Relaxed structures: P63/mmc Mg(0001) on P4/nmm ZrS(001)

15 cells of Mg(0001) on 10 of ZrS(001), with [25-70] along [130]; the film is strained by +2.3% and −1.6% in the plane and +0.0% along its normal. The learned potential PET-MAD placed the film on the substrate, for up to three pairs of terminations. DFT then relaxed up to 6 Å on each side of the interface, with the rest of the substrate held and the rest of the film rigid, and the same atoms of each slab alone.

The interface (Mg75S60Zr60), relaxed in r2SCAN+rVV10:
195
Lattice="3.592 10.7762 0 -10.7762 3.592 0 0 0 40.96" pbc="T T F"
S -8.987 3.582 6.774
S -5.395 3.582 6.774
S -1.802 3.582 6.774
S -8.987 7.174 6.774
S -5.395 7.174 6.774
S -1.802 7.174 6.774
S 1.79 7.174 6.774
S -5.395 10.766 6.774
S -1.802 10.766 6.774
S 1.79 10.766 6.774
Zr -3.598 1.785 7.498
Zr -0.006 1.785 7.498
Zr -7.19 5.377 7.498
Zr -3.598 5.377 7.498
Zr -0.006 5.377 7.498
Zr -7.19 8.969 7.498
Zr -3.598 8.969 7.498
Zr -0.006 8.969 7.498
Zr -7.19 12.561 7.498
Zr -3.598 12.561 7.498
Zr -8.981 3.581 9.441
Zr -5.389 3.581 9.441
Zr -1.797 3.581 9.441
Zr -8.981 7.173 9.441
Zr -5.389 7.173 9.441
Zr -1.797 7.173 9.441
Zr 1.796 7.173 9.441
Zr -5.389 10.765 9.441
Zr -1.797 10.765 9.441
Zr 1.796 10.765 9.441
S -3.591 1.786 10.152
S 0.001 1.786 10.152
S -7.184 5.378 10.152
S -3.591 5.378 10.152
S 0.001 5.378 10.152
S -7.184 8.97 10.152
S -3.591 8.97 10.152
S 0.001 8.97 10.152
S -7.184 12.562 10.152
S -3.591 12.562 10.152
S -8.98 3.592 12.47
S -5.388 3.592 12.47
S -1.796 3.592 12.47
S -8.98 7.184 12.47
S -5.388 7.184 12.47
S -1.796 7.184 12.47
S 1.796 7.184 12.47
S -5.388 10.776 12.47
S -1.796 10.776 12.47
S 1.796 10.776 12.47
Zr -3.592 1.796 13.093
Zr 0 1.796 13.093
Zr -7.184 5.388 13.093
Zr -3.592 5.388 13.093
Zr 0 5.388 13.093
Zr -7.184 8.98 13.093
Zr -3.592 8.98 13.093
Zr 0 8.98 13.093
Zr -7.184 12.572 13.093
Zr -3.592 12.572 13.093
Zr -8.98 3.592 15.16
Zr -5.388 3.592 15.16
Zr -1.796 3.592 15.16
Zr -8.98 7.184 15.16
Zr -5.388 7.184 15.16
Zr -1.796 7.184 15.16
Zr 1.796 7.184 15.16
Zr -5.388 10.776 15.16
Zr -1.796 10.776 15.16
Zr 1.796 10.776 15.16
S -3.592 1.796 15.782
S 0 1.796 15.782
S -7.184 5.388 15.782
S -3.592 5.388 15.782
S 0 5.388 15.782
S -7.184 8.98 15.782
S -3.592 8.98 15.782
S 0 8.98 15.782
S -7.184 12.572 15.782
S -3.592 12.572 15.782
S -8.979 3.587 18.041
S -5.385 3.587 18.046
S -1.79 3.595 18.047
S -8.977 7.193 18.045
S -5.389 7.192 18.042
S -1.8 7.189 18.043
S 1.789 7.192 18.046
S -5.393 10.79 18.047
S -1.797 10.791 18.043
S 1.797 10.782 18.037
Zr 0.009 1.792 18.632
Zr -7.182 5.386 18.623
Zr -3.594 5.389 18.637
Zr -7.183 8.992 18.646
Zr -3.593 8.994 18.63
Zr -0.008 8.994 18.634
Zr -3.583 1.797 18.653
Zr -0.001 5.395 18.658
Zr -7.194 12.581 18.653
Zr -3.593 12.576 18.667
Zr -8.967 3.594 20.713
Zr -5.388 3.59 20.733
Zr -1.817 3.6 20.729
Zr -9.009 7.204 20.705
Zr -5.391 7.194 20.682
Zr -1.766 7.179 20.698
Zr 1.82 7.188 20.727
Zr -5.386 10.794 20.738
Zr -1.814 10.791 20.721
Zr 1.789 10.783 20.7
S -3.593 1.792 21.32
S -0.002 1.798 21.28
S -7.188 5.412 21.264
S -3.597 5.414 21.295
S -0.001 5.397 21.349
S -7.18 8.974 21.314
S -3.587 8.97 21.277
S 0 8.988 21.285
S -7.186 12.593 21.32
S -3.594 12.582 21.347
Mg -2.407 1.519 23.833
Mg -3.884 4.359 23.801
Mg -6.982 4.585 23.8
Mg -10.068 4.84 23.831
Mg 2.498 9.391 23.842
Mg -0.609 9.653 23.832
Mg -3.71 9.89 23.807
Mg -6.835 10.112 23.826
Mg -1.97 12.532 23.815
Mg -5.136 12.746 23.823
Mg -0.774 4.132 23.903
Mg 0.816 6.763 23.942
Mg -2.285 7.019 24.076
Mg -5.371 7.254 24.113
Mg -8.456 7.481 24.053
Mg -0.778 2.294 26.486
Mg -3.911 2.531 26.461
Mg -7.046 2.769 26.458
Mg 0.833 4.981 26.54
Mg -2.26 5.182 26.532
Mg -5.346 5.399 26.528
Mg -8.441 5.638 26.517
Mg 2.529 7.615 26.508
Mg -0.575 7.875 26.531
Mg 1.086 10.472 26.496
Mg -2.028 10.719 26.5
Mg -5.142 10.958 26.497
Mg -6.577 13.801 26.478
Mg -3.697 8.125 26.552
Mg -6.826 8.358 26.552
Mg -2.466 1.503 29.105
Mg -0.789 4.137 29.105
Mg -3.902 4.376 29.105
Mg -7.015 4.616 29.105
Mg -10.129 4.855 29.105
Mg 0.887 6.771 29.105
Mg -2.226 7.01 29.105
Mg -5.339 7.25 29.105
Mg -8.452 7.489 29.105
Mg 2.563 9.405 29.105
Mg -0.55 9.645 29.105
Mg -3.663 9.884 29.105
Mg -6.776 10.123 29.105
Mg -1.986 12.518 29.105
Mg -5.1 12.758 29.105
Mg -0.82 2.324 31.698
Mg -3.933 2.564 31.698
Mg -7.046 2.803 31.698
Mg 0.856 4.958 31.698
Mg -2.257 5.198 31.698
Mg -5.37 5.437 31.698
Mg -8.483 5.677 31.698
Mg -0.58 7.832 31.698
Mg -3.694 8.071 31.698
Mg -6.807 8.311 31.698
Mg 1.096 10.466 31.698
Mg -2.017 10.706 31.698
Mg -5.13 10.945 31.698
Mg -8.243 11.185 31.698
Mg -6.567 13.819 31.698
Mg -2.465 1.503 34.31
Mg -0.789 4.137 34.31
Mg -3.902 4.377 34.31
Mg -7.015 4.616 34.31
Mg -10.128 4.856 34.31
Mg 0.887 6.771 34.31
Mg -2.226 7.011 34.31
Mg -5.339 7.25 34.31
Mg -8.452 7.49 34.31
Mg 2.564 9.406 34.31
Mg -0.549 9.645 34.31
Mg -3.662 9.885 34.31
Mg -6.776 10.124 34.31
Mg -1.986 12.519 34.31
Mg -5.099 12.758 34.31

The strained slab of P63/mmc Mg(0001) alone (Mg75), relaxed in r2SCAN+rVV10:
75
Lattice="3.592 10.7762 0 -10.7762 3.592 0 0 0 24" pbc="T T F"
Mg -2.487 1.501 6.798
Mg -0.812 4.137 6.797
Mg -3.924 4.376 6.797
Mg -7.037 4.615 6.797
Mg -10.15 4.854 6.797
Mg 0.869 6.77 6.799
Mg -2.246 7.009 6.802
Mg -5.361 7.25 6.804
Mg -8.475 7.49 6.801
Mg 2.545 9.404 6.798
Mg -0.568 9.643 6.799
Mg -3.681 9.883 6.799
Mg -6.794 10.123 6.799
Mg -2.006 12.517 6.8
Mg -5.118 12.757 6.8
Mg -0.82 2.333 9.409
Mg -3.934 2.572 9.411
Mg -7.047 2.811 9.412
Mg 0.852 4.967 9.411
Mg -2.26 5.206 9.41
Mg -5.371 5.446 9.41
Mg -8.484 5.685 9.409
Mg 2.529 7.601 9.411
Mg -0.584 7.841 9.41
Mg -3.698 8.08 9.41
Mg -6.812 8.32 9.411
Mg 1.094 10.475 9.411
Mg -2.02 10.714 9.411
Mg -5.134 10.953 9.411
Mg -6.568 13.828 9.411
Mg -2.486 1.499 11.999
Mg -0.809 4.133 11.999
Mg -3.922 4.373 11.999
Mg -7.036 4.612 11.999
Mg -10.149 4.851 11.999
Mg 0.867 6.767 11.999
Mg -2.246 7.007 11.999
Mg -5.359 7.246 11.999
Mg -8.472 7.486 11.999
Mg 2.543 9.401 11.999
Mg -0.57 9.641 11.999
Mg -3.683 9.88 11.999
Mg -6.796 10.12 11.999
Mg -2.007 12.514 11.999
Mg -5.12 12.754 11.999
Mg -0.84 2.32 14.591
Mg -3.953 2.56 14.591
Mg -7.066 2.799 14.591
Mg 0.836 4.955 14.591
Mg -2.277 5.194 14.591
Mg -5.39 5.433 14.591
Mg -8.503 5.673 14.591
Mg 2.513 7.589 14.591
Mg -0.601 7.828 14.591
Mg -3.714 8.068 14.591
Mg -6.827 8.307 14.591
Mg 1.076 10.462 14.591
Mg -2.037 10.702 14.591
Mg -5.151 10.941 14.591
Mg -6.587 13.815 14.591
Mg -2.485 1.499 17.203
Mg -0.809 4.133 17.203
Mg -3.922 4.373 17.203
Mg -7.035 4.612 17.203
Mg -10.148 4.852 17.203
Mg 0.867 6.768 17.203
Mg -2.246 7.007 17.203
Mg -5.359 7.247 17.203
Mg -8.472 7.486 17.203
Mg 2.544 9.402 17.203
Mg -0.57 9.641 17.203
Mg -3.683 9.881 17.203
Mg -6.796 10.12 17.203
Mg -2.006 12.515 17.203
Mg -5.119 12.755 17.203
